Relaxed structures: P63/mmc Ti(0001) on P6/mmm TiB2(10-11)

5 cells of Ti(0001) on 3 of TiB2(10-11), with [11-20] along [1-210]; the film is strained by +3.3% and −1.8% in the plane and −0.6% along its normal. The learned potential PET-MAD placed the film on the substrate, for up to three pairs of terminations. DFT then relaxed up to 6 Å on each side of the interface, with the rest of the substrate held and the rest of the film rigid, and the same atoms of each slab alone.

The strained slab of P63/mmc Ti(0001) alone (Ti25), relaxed in r2SCAN+rVV10:
25
Lattice="3.0264 0 0 -1.5132 12.4531 0 0 0 22.4" pbc="T T F"
Ti 0.617 1.415 6.719
Ti 2.13 3.903 6.72
Ti 0.617 6.399 6.717
Ti -0.899 8.883 6.721
Ti 0.616 11.38 6.718
Ti 2.131 0.684 8.859
Ti 0.616 3.174 8.86
Ti 2.13 5.665 8.858
Ti 0.615 8.155 8.862
Ti -0.897 10.646 8.858
Ti 0.62 1.408 11.2
Ti 2.133 3.899 11.2
Ti 0.62 6.389 11.2
Ti -0.894 8.88 11.2
Ti 0.62 11.371 11.2
Ti 2.125 0.675 13.542
Ti 0.612 3.165 13.542
Ti 2.125 5.656 13.542
Ti 0.612 8.147 13.542
Ti -0.902 10.637 13.542
Ti 0.612 1.432 15.7
Ti 2.125 3.923 15.7
Ti 0.612 6.414 15.7
Ti -0.901 8.904 15.7
Ti 0.612 11.395 15.7
